Relaxed crystal structures

FePd (Fd-3m), relaxed in r2SCAN:
{"group": "Fd-3m", "origin": 2, "cell": {"a": 7.618}, "sites": [["Fe", "16c", 0, 0, 0], ["Pd", "16d", 0.5, 0.5, 0.5]]}

FeNi (P4/nmm), relaxed in r2SCAN:
{"group": "P4/nmm", "origin": 2, "cell": {"a": 2.828, "c": 5.646}, "sites": [["Fe", "2c", 0.25, 0.25, 0.1344], ["Ni", "2c", 0.25, 0.25, 0.6296]]}
